Relaxed point defects in HfZrSi2O8 (I-4m2)

Each is one defect in a periodic cell, named by the atoms that it adds and removes. Nearby atoms may have rearranged, and its site needn't be the most stable one. Unless it was free, the lattice is the bulk crystal's, which may come from another functional.

S in place of one Si atom (Hf8O64SSi15Zr8, charge +2), loosely relaxed in r2SCAN:
96
Lattice="6.6028 -6.6028 5.9798 6.6028 6.6028 5.9798 -6.6028 -6.6028 5.9798" pbc="T T T"
O 1.141 -0.004 2.057
S 0 -0.002 2.988
O 3.302 -1.221 3.41
O 3.301 1.219 3.409
O -0.001 -1.139 3.921
Zr 0 -3.391 4.465
Si 3.291 -0.001 4.491
O -2.082 -3.296 4.895
O 2.084 -3.296 4.894
O 4.514 -3.307 4.895
O 4.514 3.305 4.895
O 2.029 -0.002 5.524
O 4.512 -0.001 5.563
Hf 0 -6.603 5.986
Si -3.3 -3.303 5.98
Si 3.3 -3.303 5.979
Si 3.3 3.301 5.979
Hf 0 -0.002 6.088
O 0.001 -2.078 6.347
O 6.604 -4.575 6.435
O 0.001 -4.533 6.397
O 6.603 -2.093 6.397
O 6.603 2.09 6.398
O 6.603 4.571 6.433
O -3.308 -4.521 7.063
O 3.308 -4.521 7.063
O 3.298 -2.091 7.065
O 3.297 2.088 7.064
Zr -3.21 -6.605 7.496
Zr 3.21 -6.604 7.498
Si 0.001 -3.292 7.453
Si 6.604 -3.314 7.469
Zr 3.313 -0.001 7.483
Si 6.603 3.311 7.469
O -1.196 -6.604 7.886
O 1.196 -6.604 7.885
O 1.204 -0.001 7.886
O 5.392 -0.002 7.883
O 7.814 -0.002 7.884
O 5.463 -6.604 8.036
O -1.222 -3.288 8.526
O 1.223 -3.287 8.526
O 5.384 -3.302 8.551
O 7.823 -3.301 8.552
O 5.383 3.299 8.551
O 7.823 3.301 8.551
Si 0.001 -6.604 8.986
Hf -3.29 -3.295 8.969
Hf 3.291 -3.295 8.971
Si 0 -0.001 8.971
Si 6.603 -0.001 8.953
Hf 3.292 3.293 8.97
O 3.303 -7.824 9.389
O 3.303 -5.384 9.389
O 3.288 -1.223 9.411
O 9.919 -1.223 9.411
O 3.288 1.221 9.412
O 9.919 1.221 9.412
O 6.605 -5.465 9.898
O 0 -7.816 10.054
O 0 -5.392 10.055
O 0 -1.206 10.054
O 6.603 -1.195 10.056
O 6.603 1.193 10.056
Zr 6.602 -3.215 10.447
Zr 0.001 -9.891 10.453
Si 3.312 -6.604 10.471
Zr 0.001 -3.317 10.453
Si 3.291 -0.001 10.485
Si 9.916 -0.001 10.486
O 2.09 -9.91 10.875
O 2.09 -3.298 10.876
O 4.521 -3.308 10.875
O 8.686 -3.308 10.875
O 2.091 -6.605 11.542
O 4.575 -6.604 11.503
O 4.534 -0.001 11.54
O 8.674 -0.002 11.541
O 2.078 -0.001 11.592
O 11.129 -0.001 11.593
Hf 0.001 -0.002 11.853
Hf 0.001 -6.603 11.954
Si 3.303 -3.302 11.96
O 6.604 -4.528 12.327
O 6.604 -2.071 12.378
O 3.306 -8.693 13.045
O 3.306 -4.515 13.044
O 3.296 -2.084 13.043
O 9.911 -2.085 13.043
Si 6.603 -3.313 13.433
Zr 3.291 -6.603 13.459
O 5.399 -6.604 13.867
O 5.381 -3.318 14.506
O 7.826 -3.318 14.506
Hf 3.312 -3.31 14.946
O 6.603 -5.4 16.035

S in place of one Si atom (Hf8O64SSi15Zr8), loosely relaxed in r2SCAN:
96
Lattice="6.6028 -6.6028 5.9798 6.6028 6.6028 5.9798 -6.6028 -6.6028 5.9798" pbc="T T T"
O 1.231 -0.461 1.699
S 0.263 0.211 2.947
Hf -3.293 -3.295 2.993
Hf 3.28 3.281 2.991
O 3.312 -1.249 3.427
O 3.253 1.191 3.368
O 0.121 -1.014 3.939
Zr 0.014 -3.293 4.44
Si 3.277 -0.008 4.474
O -2.075 -3.274 4.905
O 2.093 -3.308 4.88
O 4.519 -3.326 4.918
O 4.482 3.25 4.864
O 2.049 0.045 5.539
O 4.509 0.012 5.541
Hf 0.017 -6.588 5.975
Si -3.296 -3.312 5.984
Si 3.296 -3.309 5.981
Hf 6.593 -0.013 5.982
O 0.004 -2.056 6.327
O 6.483 4.466 6.329
O 6.651 -4.566 6.423
O 0.011 -4.508 6.381
O 6.615 -2.102 6.423
O 6.591 2.046 6.41
O -3.312 -4.541 7.045
O 3.282 -2.086 7.043
O 3.293 -4.514 7.076
O 3.304 2.109 7.076
Zr -3.283 -6.643 7.443
Si -0.003 -3.267 7.435
Zr 3.312 -6.59 7.516
Si 6.597 -3.335 7.491
Zr 3.293 0.008 7.456
Si 6.592 3.295 7.45
O -1.19 -6.61 7.877
O 1.235 -6.6 7.898
O 1.22 0.011 7.891
O 5.389 -0.005 7.88
O 7.81 -0.013 7.896
O 5.594 -6.516 7.99
O -1.238 -3.282 8.502
O 1.216 -3.271 8.518
O 5.352 -3.301 8.531
O 7.831 3.299 8.511
O 7.798 -3.357 8.592
O 5.392 3.328 8.556
Si 0.009 -6.609 8.97
Hf 3.296 -3.29 8.972
Si 6.595 0.003 8.971
O 3.326 -7.814 9.38
O 3.307 -5.377 9.425
O 3.312 -1.216 9.366
O 9.921 -1.238 9.431
O 3.345 1.241 9.383
O 9.929 1.214 9.416
O -0.009 -5.394 10.042
O -0.004 -1.209 10.035
O 6.608 1.233 10.04
O -0.004 -7.814 10.062
O 6.594 -1.192 10.065
O 6.159 -5.343 10.304
Zr -0.027 -3.319 10.436
Si 3.338 0.006 10.434
Zr 0.011 -9.909 10.491
Si 3.298 -6.616 10.486
Zr 6.559 -3.322 10.507
Si 9.931 -0.005 10.497
O 2.109 -9.904 10.871
O 2.06 -3.303 10.886
O 8.672 -3.313 10.895
O 4.471 -3.235 10.87
O 2.047 -6.611 11.526
O 2.103 0.004 11.477
O 4.547 -0.003 11.521
O 4.468 -6.738 11.604
O 8.696 0.009 11.555
O 11.147 0.003 11.597
Hf 0.05 -0.056 11.921
Hf 6.549 -6.528 11.969
Si 3.282 -3.316 11.96
Si 9.898 -3.298 11.957
O 6.599 -2.049 12.406
O 6.63 -4.496 12.475
O 3.307 -4.54 13.032
O 9.934 -2.075 13.033
O 3.252 -8.729 13.078
O 3.345 -2.124 13.054
Zr 3.286 -6.631 13.472
Si 6.614 -3.252 13.498
O 5.389 -6.598 13.875
O 5.387 -3.281 14.561
O 7.846 -3.241 14.552
Si 6.611 -6.593 14.941
Hf 3.313 -3.312 14.947
O 6.616 -5.388 16.026

S in place of one Si atom (Hf8O64SSi15Zr8, charge -2), loosely relaxed in r2SCAN:
96
Lattice="6.6028 -6.6028 5.9798 6.6028 6.6028 5.9798 -6.6028 -6.6028 5.9798" pbc="T T T"
O 1.075 -0.169 1.952
S -0.198 -0.758 2.875
Hf -3.284 -3.299 2.99
O 3.269 1.216 3.423
O 3.293 -1.235 3.455
O 0.526 -1.324 4.255
Zr 0.038 -3.348 4.528
Si 3.32 0.005 4.507
O 2.128 -3.391 4.897
O -2.071 -3.302 4.904
O 4.532 -3.309 4.919
O 4.506 3.276 4.881
O 4.578 0.018 5.54
O 2.176 0.048 5.648
Si -3.287 -3.316 5.977
Si 3.315 -3.301 5.986
Si 3.311 3.297 5.978
O 6.561 4.518 6.323
O -0.009 -4.541 6.423
O 6.682 -4.486 6.355
O -0.01 -2.085 6.427
O 6.608 -2.053 6.426
O 6.611 2.113 6.412
O -3.32 -4.528 7.059
O 3.258 -4.493 7.067
O 3.311 -2.08 7.057
O 3.291 2.1 7.077
Zr 3.329 -6.586 7.391
Zr -3.412 -6.62 7.52
O 5.273 -6.401 7.495
Si -0.008 -3.302 7.486
Si 6.612 -3.309 7.477
Zr 3.311 0.01 7.494
Si 6.581 3.377 7.497
O -1.273 -6.605 7.917
O 1.167 -6.599 7.874
O 1.222 0.011 7.892
O 5.394 0.012 7.891
O 7.809 0.009 7.859
O -1.242 -3.32 8.545
O 1.225 -3.303 8.547
O 5.367 -3.327 8.517
O 7.839 -3.309 8.533
O 7.842 3.259 8.528
O 5.351 3.161 8.552
Si -0.029 -6.591 8.964
Hf 3.313 -3.313 8.969
Hf 9.88 -3.312 8.968
Si 6.611 -0.016 8.969
Hf 9.89 3.29 8.975
O 3.363 -7.82 9.347
O 9.805 -1.243 9.323
O 9.832 1.221 9.326
O 3.306 -5.366 9.383
O 3.282 -1.224 9.414
O 3.276 1.226 9.422
O 0.006 -1.207 10.006
O 6.597 -1.219 10.042
O 0.006 -7.789 10.066
O 0.004 -5.378 10.052
O 6.621 1.188 10.061
O 6.752 -5.304 10.298
Si 3.355 -6.603 10.425
Si 9.816 -0.013 10.377
Zr 0.016 -9.875 10.485
Zr 6.606 -3.426 10.503
Zr -0.003 -3.288 10.468
Si 3.271 -0.002 10.492
O 2.117 -9.883 10.867
O 2.088 -3.297 10.877
O 4.499 -3.287 10.874
O 8.707 -3.267 10.889
O 11.096 -0.031 11.317
O 2.113 -6.609 11.496
O 4.568 -6.644 11.5
O 8.643 -0.004 11.5
O 2.045 0.009 11.565
O 4.498 -0.005 11.552
Hf 6.677 -6.523 11.893
Hf 13.111 0.033 11.916
Hf 0.023 -6.562 11.963
Si 3.298 -3.298 11.956
Hf 6.569 -0.026 11.952
O 6.581 -2.052 12.416
O 6.587 -4.509 12.535
O 3.314 -8.71 13.029
O 3.331 -4.517 13.019
O 9.94 -2.094 13.029
O 3.283 -2.099 13.055
Zr 3.32 -6.614 13.402
Si 6.593 -3.243 13.508
O 5.363 -6.603 13.873
O 5.364 -3.233 14.569
O 7.837 -3.225 14.553
Si 6.592 -6.588 14.921
O 6.603 -5.362 15.989

S in place of one Si atom (Hf8O64SSi15Zr8, charge -1, atomic moments summing to 0.8 μB), loosely relaxed in r2SCAN:
96
Lattice="6.6028 -6.6028 5.9798 6.6028 6.6028 5.9798 -6.6028 -6.6028 5.9798" pbc="T T T"
O 1.061 -0.134 1.992
S -0.181 -0.654 2.859
Hf -3.285 -3.292 2.989
O 3.296 -1.232 3.446
O 3.279 1.211 3.407
O 0.47 -1.263 4.222
Zr 0.03 -3.361 4.519
Si 3.313 0.007 4.504
O 2.116 -3.354 4.887
O -2.069 -3.301 4.906
O 4.527 -3.31 4.911
O 4.505 3.282 4.88
O 4.566 0.012 5.54
O 2.154 0.069 5.632
Si -3.288 -3.312 5.978
Si 3.309 -3.293 5.981
Si 3.309 3.3 5.979
O 6.694 -4.491 6.347
O -0.003 -4.544 6.415
O -0.006 -2.089 6.41
O 6.605 -2.065 6.42
O 6.603 2.08 6.399
O 6.559 4.521 6.373
O -3.317 -4.532 7.054
O 3.247 -4.49 7.06
O 3.307 -2.075 7.055
O 3.318 2.108 7.088
Zr 3.319 -6.577 7.411
Zr -3.337 -6.618 7.513
Si -0.007 -3.304 7.479
Si 6.61 -3.318 7.472
Zr 3.308 0.013 7.494
Si 6.594 3.312 7.472
O 5.319 -6.331 7.581
O -1.248 -6.611 7.904
O 1.185 -6.607 7.874
O 1.218 0.006 7.896
O 5.392 0.006 7.891
O 7.81 -0.004 7.865
O -1.24 -3.318 8.538
O 1.221 -3.296 8.547
O 5.364 -3.33 8.511
O 7.832 -3.328 8.539
O 7.837 3.284 8.523
O 5.386 3.235 8.566
Si -0.011 -6.595 8.963
Hf 3.308 -3.304 8.969
Hf 9.883 -3.309 8.968
Si 6.608 -0.03 8.967
Hf 9.901 3.291 8.968
O 3.377 -7.812 9.349
O 9.833 -1.241 9.347
O 9.853 1.222 9.345
O 3.295 -5.361 9.39
O 3.275 -1.22 9.415
O 3.279 1.232 9.429
O 0.003 -5.383 10.043
O -0.007 -1.208 10.025
O 6.593 -1.233 10.043
O 0.005 -7.799 10.059
O 6.618 1.183 10.055
O 6.616 -5.374 10.231
Si 3.339 -6.599 10.435
Si 9.838 -0.01 10.399
Zr 0.019 -9.882 10.476
Zr 6.597 -3.438 10.475
Zr -0.005 -3.293 10.459
Si 3.268 -0.001 10.494
O 2.12 -9.874 10.861
O 2.079 -3.291 10.884
O 4.498 -3.284 10.872
O 8.699 -3.304 10.889
O 11.096 -0.019 11.389
O 4.552 -6.655 11.512
O 2.099 -6.614 11.501
O 8.651 -0.002 11.507
O 2.051 0.001 11.586
O 4.501 -0.005 11.554
Hf 6.655 -6.538 11.917
Hf 6.583 -0.039 11.947
Hf 13.123 0.04 11.911
Hf 0.015 -6.594 11.958
Si 3.297 -3.296 11.957
O 6.587 -2.066 12.403
O 6.608 -4.518 12.491
O 3.305 -8.712 13.039
O 3.323 -4.516 13.022
O 9.937 -2.084 13.026
O 3.289 -2.093 13.056
Zr 3.311 -6.616 13.412
Si 6.603 -3.261 13.491
O 5.372 -6.605 13.868
O 7.842 -3.246 14.543
O 5.373 -3.26 14.554
Si 6.592 -6.598 14.928
O 6.599 -5.374 16

S in place of one Si atom (Hf8O64SSi15Zr8, charge +1, atomic moments summing to 0.8 μB), loosely relaxed in r2SCAN:
96
Lattice="6.6028 -6.6028 5.9798 6.6028 6.6028 5.9798 -6.6028 -6.6028 5.9798" pbc="T T T"
O 1.196 -0.318 1.814
Hf -3.299 -3.302 2.991
S 0.14 0.134 2.985
Hf 3.296 3.294 2.989
O 3.318 -1.238 3.42
O 3.251 1.201 3.383
O 0.085 -1.06 3.94
Zr 0.009 -3.339 4.448
Si 3.283 -0.006 4.481
O -2.076 -3.28 4.902
O 2.091 -3.303 4.886
O 4.519 -3.319 4.909
O 4.494 3.271 4.874
O 2.039 0.026 5.532
O 4.51 0.011 5.549
Hf 0.012 -6.592 5.979
Si -3.297 -3.307 5.981
Si 3.299 -3.306 5.98
Hf 6.6 -0.005 5.98
O 0.004 -2.066 6.338
O 6.631 -4.568 6.429
O 0.008 -4.518 6.388
O 6.615 -2.095 6.411
O 6.597 2.064 6.406
O 6.538 4.508 6.368
O -3.307 -4.532 7.051
O 3.3 -4.515 7.073
O 3.287 -2.086 7.051
O 3.3 2.101 7.071
Si -0.001 -3.28 7.445
Zr -3.249 -6.625 7.463
Zr 3.266 -6.595 7.51
Si 6.599 -3.323 7.479
Zr 3.304 0.005 7.466
Si 6.598 3.302 7.459
O -1.193 -6.603 7.881
O 1.219 -6.601 7.892
O 1.21 0.009 7.884
O 5.391 -0.003 7.882
O 7.813 -0.006 7.891
O 5.543 -6.524 8.017
O -1.231 -3.287 8.514
O 1.218 -3.277 8.524
O 5.366 -3.289 8.539
O 7.828 3.301 8.529
O 7.806 -3.353 8.577
O 5.39 3.318 8.555
Si 0.005 -6.606 8.977
Hf 3.294 -3.292 8.971
Si 0.007 0.005 8.968
Si 6.6 0.003 8.962
O 3.318 -7.817 9.384
O 3.303 -5.38 9.41
O 3.305 -1.22 9.384
O 9.92 -1.232 9.424
O 3.321 1.232 9.394
O 9.928 1.216 9.415
O -0.004 -5.393 10.048
O -0.001 -1.208 10.044
O 6.607 1.217 10.047
O -0.002 -7.815 10.057
O 6.604 -1.195 10.058
O 6.289 -5.405 10.153
Zr 0.008 -9.902 10.475
Si 3.303 -6.61 10.48
Zr -0.013 -3.317 10.45
Zr 6.582 -3.253 10.476
Si 3.32 0.002 10.454
Si 9.926 -0.004 10.493
O 2.102 -9.906 10.869
O 2.077 -3.301 10.878
O 4.5 -3.282 10.875
O 8.676 -3.308 10.888
O 2.065 -6.61 11.532
O 2.095 -0.004 11.523
O 4.545 -0.003 11.526
O 4.509 -6.672 11.57
O 8.688 0.005 11.55
O 11.141 0.002 11.599
Hf 0.031 -0.032 11.898
Hf 6.573 -6.571 12.017
Si 3.293 -3.311 11.96
Si 9.901 -3.299 11.958
O 6.602 -4.508 12.398
O 6.601 -2.059 12.393
O 3.305 -4.527 13.04
O 3.32 -2.104 13.045
O 9.927 -2.078 13.037
O 3.272 -8.714 13.065
Zr 3.288 -6.617 13.465
Si 6.606 -3.282 13.466
O 5.395 -6.604 13.873
O 5.384 -3.298 14.537
O 7.836 -3.281 14.527
Hf 3.311 -3.311 14.947
O 6.613 -5.395 16.034
